Relaxed point defects in SiC2N4 (Pn-3m)

Each is one defect in a periodic cell, named by the atoms that it adds and removes. Nearby atoms may have rearranged, and its site needn't be the most stable one. Unless it was free, the lattice is the bulk crystal's, which may come from another functional.

One interstitial Ca atom (C16CaN32Si8, charge +2), loosely relaxed in r2SCAN:
57
Lattice="6.6413 -6.6413 -6.6413 6.6413 6.6413 -6.6413 6.6413 -6.6413 6.6413" pbc="T T T"
C 13.275 -3.275 -9.996
N 10.757 -0.517 -9.42
N 12.561 -2.616 -9.272
Si 11.623 -1.539 -8.402
N 10.469 -2.471 -7.499
N 12.533 -0.663 -7.309
C 10.026 -3.272 -6.737
C 6.728 -6.585 -6.59
C 16.548 -3.356 -6.517
N 7.538 -5.94 -5.961
N 13.754 -5.937 -5.976
N 9.294 2.595 -6.003
N 9.682 -4.146 -5.927
N 15.674 -3.901 -5.878
N 7.325 0.67 -5.939
Ca 11.633 -5.243 -5.092
Si 8.467 -4.964 -4.997
Si 14.79 -4.976 -4.974
Si 8.305 1.668 -4.993
N 9.579 -5.911 -4.06
N 13.524 -4.161 -4.108
N 7.347 2.702 -4.061
N 15.688 -5.942 -3.968
N 7.624 -3.896 -4.046
N 9.262 0.714 -3.982
C 6.726 -3.336 -3.455
C 16.546 -6.554 -3.371
C 13.202 -9.933 -3.323
C 13.177 -3.3 -3.284
C 3.334 0.014 -3.303
C 9.979 0.037 -3.29
C 9.91 -6.723 -3.186
N 5.836 -2.771 -2.879
N 12.451 -9.208 -2.703
N 4.069 -0.651 -2.604
N 10.694 -0.651 -2.597
N 12.73 -2.506 -2.519
N 10.348 -7.486 -2.38
Si 5.006 -1.779 -1.802
Si 11.63 -1.569 -1.56
Si 11.569 -8.392 -1.536
N 6.206 -0.902 -0.905
N 12.512 -7.296 -0.699
N 4.12 -2.673 -0.702
N 10.716 -2.636 -0.654
N 12.568 -0.585 -0.571
N 10.78 -9.453 -0.497
C 6.723 -0.13 -0.155
C 6.612 -6.6 0.005
C 13.241 -6.638 0.012
C 3.381 -3.367 -0.037
C 9.988 -3.294 0.056
N 7.328 -5.912 0.686
N 9.266 -3.957 0.754
Si 8.283 -4.954 1.695
N 9.241 -5.947 2.67
N 7.301 -3.99 2.678

One interstitial Ca atom (C16CaN32Si8), loosely relaxed in r2SCAN:
57
Lattice="6.6413 -6.6413 -6.6413 6.6413 6.6413 -6.6413 6.6413 -6.6413 6.6413" pbc="T T T"
C 13.283 -3.234 -10.023
N 10.662 -0.554 -9.384
N 12.547 -2.562 -9.337
Si 11.576 -1.573 -8.393
N 10.486 -2.539 -7.507
N 12.481 -0.649 -7.326
C 10.046 -3.344 -6.725
C 13.229 0.034 -6.664
C 6.683 -6.533 -6.555
C 16.595 -3.398 -6.528
N 7.489 -5.868 -5.963
N 7.312 0.722 -5.97
N 9.318 2.608 -5.998
N 13.667 -5.885 -5.947
N 9.66 -4.187 -5.93
N 15.699 -3.961 -5.92
Si 14.769 -4.96 -4.995
Si 8.291 1.685 -5.017
Si 8.536 -5.078 -4.874
Ca 11.537 -5.298 -4.737
N 13.624 -4.066 -4.065
N 7.652 -3.838 -4.098
N 7.359 2.723 -4.066
N 15.637 -5.985 -4.001
N 9.245 0.725 -3.995
N 9.454 -6.013 -3.926
C 6.772 -3.312 -3.467
C 16.475 -6.591 -3.37
C 13.247 -9.944 -3.306
C 10.443 -6.689 -3.276
C 13.239 -3.218 -3.265
C 9.967 0.058 -3.299
N 5.878 -2.764 -2.853
N 4.064 -0.68 -2.677
N 12.551 -9.279 -2.587
N 10.686 -0.625 -2.603
N 12.779 -2.411 -2.509
N 10.21 -7.59 -2.346
Si 5.02 -1.767 -1.825
Si 11.493 -8.359 -1.59
Si 11.641 -1.527 -1.554
N 6.151 -0.846 -0.898
N 4.09 -2.666 -0.758
N 12.541 -7.364 -0.657
N 10.707 -2.638 -0.713
N 10.854 -9.5 -0.462
N 12.49 -0.544 -0.508
C 3.38 -3.35 -0.055
C 6.628 -0.066 -0.124
C 13.24 -6.646 0.006
C 9.99 -3.318 -0.013
N 7.306 -5.93 0.666
N 9.278 -4.001 0.677
Si 8.269 -4.952 1.649
N 9.24 -5.955 2.614
N 7.321 -3.963 2.606
C 9.973 -6.642 3.279

One interstitial Ca atom (C16CaN32Si8, charge -2), loosely relaxed in r2SCAN:
57
Lattice="6.6413 -6.6413 -6.6413 6.6413 6.6413 -6.6413 6.6413 -6.6413 6.6413" pbc="T T T"
N 12.511 -2.722 -9.253
N 10.576 -0.756 -9.218
Si 11.54 -1.745 -8.273
N 10.556 -2.738 -7.313
N 12.511 -0.808 -7.257
C 19.753 -6.563 -6.636
C 9.955 -3.546 -6.642
C 13.245 -0.085 -6.623
C 13.062 -6.267 -6.414
N 14.331 -5.906 -6.307
N 7.319 0.811 -6.082
N 9.316 2.702 -6.063
N 9.376 -4.393 -5.991
N 7.081 -5.857 -5.875
Ca 10.789 -6.659 -5.83
N 16.046 -3.799 -5.637
Si 14.951 -4.985 -5.065
Si 8.298 1.75 -5.099
Si 8.278 -5.168 -4.844
N 9.261 0.768 -4.113
N 7.348 2.772 -4.141
N 9.125 -6.291 -4.028
N 15.886 -5.938 -3.969
N 13.865 -4.11 -4.043
N 7.498 -3.882 -4.019
C 10.152 -7.064 -3.578
C 13.213 -3.348 -3.383
C 9.896 0.025 -3.403
C 6.617 3.345 -3.367
C 16.551 -6.665 -3.286
C 6.729 -3.331 -3.259
N 4.18 -0.74 -2.866
N 12.551 -9.131 -2.772
N 12.556 -2.574 -2.709
N 10.538 -0.729 -2.714
N 5.969 -2.781 -2.488
N 10.228 -7.421 -2.305
Si 11.5 -8.298 -1.681
Si 11.564 -1.647 -1.728
Si 5.164 -1.506 -1.673
N 12.574 -7.291 -0.777
N 12.483 -0.612 -0.773
N 5.998 -0.434 -0.785
N 10.627 -2.657 -0.749
N 10.987 -9.492 -0.564
N 3.975 -2.281 -0.622
C 13.258 -6.568 -0.108
C 9.906 -3.33 -0.053
C 3.333 -3.128 -0.032
C 10.166 -9.966 0.191
N 7.318 -6.009 0.672
N 9.202 -4.006 0.657
Si 8.259 -4.996 1.65
N 9.256 -5.933 2.63
N 7.243 -4.05 2.589
C 10.044 -6.659 3.205
C 6.572 -3.266 3.236

One interstitial Ca atom (C16CaN32Si8, charge -1, atomic moments summing to 0.5 μB), loosely relaxed in r2SCAN:
57
Lattice="6.6413 -6.6413 -6.6413 6.6413 6.6413 -6.6413 6.6413 -6.6413 6.6413" pbc="T T T"
N 10.637 -0.605 -9.387
N 12.55 -2.593 -9.339
Si 11.585 -1.586 -8.399
N 10.552 -2.547 -7.446
N 12.528 -0.627 -7.39
C 10.102 -3.34 -6.654
C 9.967 3.294 -6.748
C 16.559 -3.519 -6.583
C 6.708 -6.521 -6.549
N 15.661 -4.151 -6.063
N 9.263 2.602 -6.057
N 7.584 -5.897 -6.002
N 7.291 0.688 -5.996
N 13.529 -5.875 -5.831
N 9.697 -4.154 -5.843
Si 8.278 1.659 -5.053
Si 8.564 -5.111 -4.853
Si 14.707 -4.938 -4.932
Ca 11.589 -5.046 -4.409
N 15.63 -6.059 -4.052
N 7.609 -3.916 -4.075
N 9.261 0.711 -4.061
N 7.333 2.69 -4.097
N 9.467 -6.024 -3.871
N 13.806 -3.961 -3.95
C 16.454 -6.646 -3.395
C 6.779 -3.331 -3.43
C 6.631 3.377 -3.399
C 12.977 -3.25 -3.268
C 9.992 0.093 -3.319
C 10.457 -6.681 -3.206
N 5.937 -2.727 -2.796
N 4.065 -0.696 -2.753
N 12.555 -9.345 -2.566
N 10.713 -0.529 -2.579
N 12.956 -2.243 -2.485
N 10.205 -7.683 -2.381
Si 5.006 -1.737 -1.821
Si 11.469 -8.434 -1.579
Si 11.728 -1.493 -1.6
N 6.059 -0.785 -0.86
N 4.042 -2.659 -0.799
N 10.714 -2.59 -0.774
N 12.509 -7.428 -0.639
N 10.833 -9.573 -0.457
N 12.447 -0.483 -0.447
C 6.623 -6.581 -0.078
C 10.009 -3.268 -0.068
C 13.214 -6.693 -0.001
C 6.501 -0.024 -0.04
N 7.334 -5.889 0.606
N 9.295 -3.951 0.632
Si 8.302 -4.915 1.595
N 9.278 -5.919 2.553
N 7.339 -3.949 2.569
C 9.986 -6.634 3.217
C 6.615 -3.328 3.326

One interstitial Ca atom (C16CaN32Si8, charge +1, atomic moments summing to 0.5 μB), loosely relaxed in r2SCAN:
57
Lattice="6.6413 -6.6413 -6.6413 6.6413 6.6413 -6.6413 6.6413 -6.6413 6.6413" pbc="T T T"
C 13.28 -3.277 -9.993
N 10.756 -0.512 -9.407
N 12.564 -2.612 -9.276
Si 11.622 -1.534 -8.4
N 10.469 -2.453 -7.496
N 12.554 -0.67 -7.305
C 10.022 -3.258 -6.736
C 6.725 -6.582 -6.602
C 16.549 -3.35 -6.504
N 13.815 -5.987 -5.985
N 7.547 -5.942 -5.984
N 7.326 0.695 -5.954
N 9.307 2.621 -5.993
N 9.661 -4.125 -5.934
N 15.691 -3.895 -5.853
Ca 11.668 -5.328 -5.183
Si 8.471 -4.966 -5.002
Si 14.764 -5.023 -5.017
Si 8.32 1.683 -5.005
N 9.554 -5.931 -4.061
N 13.54 -4.153 -4.113
N 7.596 -3.926 -4.057
N 7.353 2.699 -4.057
N 9.262 0.703 -4.002
N 15.685 -5.897 -3.917
C 6.694 -3.366 -3.462
C 13.211 -9.934 -3.308
C 16.538 -6.532 -3.345
C 13.18 -3.307 -3.292
C 3.351 0.015 -3.29
C 9.971 0.026 -3.302
C 9.896 -6.734 -3.191
N 5.793 -2.814 -2.891
N 12.471 -9.206 -2.68
N 4.079 -0.665 -2.607
N 10.691 -0.664 -2.614
N 12.746 -2.507 -2.514
N 10.331 -7.497 -2.378
Si 5.089 -1.739 -1.765
Si 11.636 -1.578 -1.578
Si 11.558 -8.382 -1.536
N 6.379 -0.95 -0.982
N 12.498 -7.277 -0.695
N 4.123 -2.639 -0.699
N 10.714 -2.634 -0.662
N 12.549 -0.575 -0.574
N 10.78 -9.442 -0.496
C 6.411 -0.083 -0.066
C 6.623 -6.606 0.019
C 13.235 -6.618 0.007
C 3.395 -3.334 -0.031
C 9.983 -3.286 0.051
N 7.332 -5.918 0.708
N 9.266 -3.953 0.753
Si 8.298 -4.955 1.71
N 9.255 -5.932 2.689
N 7.302 -3.998 2.69
